Relaxed surfaces of Zr6Hg6C5 (P-3m1)

Miller indices refer to the conventional cell with roughly a = 3.4 Å, c = 30.7 Å. A slab's termination, or an adsorbate's site, needn't be the most stable one. Unless it was free, the lattice is the bulk crystal's, which may come from another functional.

A (0001) slab (5 C, 6 Hg and 6 Zr atoms), relaxed in r2SCAN:
17
Lattice="3.3516 0 0 -1.6758 2.9026 0 0 0 42.861" pbc="T T F"
Hg -0.063 1.853 6.836
Hg 1.555 0.868 9.547
Hg 1.578 0.794 12.392
Zr -0.102 1.754 14.807
C 1.573 0.786 15.949
Zr 1.573 2.72 17.446
C -0.103 1.752 18.716
Zr 1.572 0.784 20.106
C 1.572 2.719 21.44
Zr -0.104 1.751 22.774
C 1.571 0.783 24.163
Zr 1.571 2.717 25.433
C -0.105 1.749 26.931
Zr 1.57 0.781 28.071
Hg -0.109 1.739 30.485
Hg -0.167 1.682 33.327
Hg 1.538 0.649 36.031
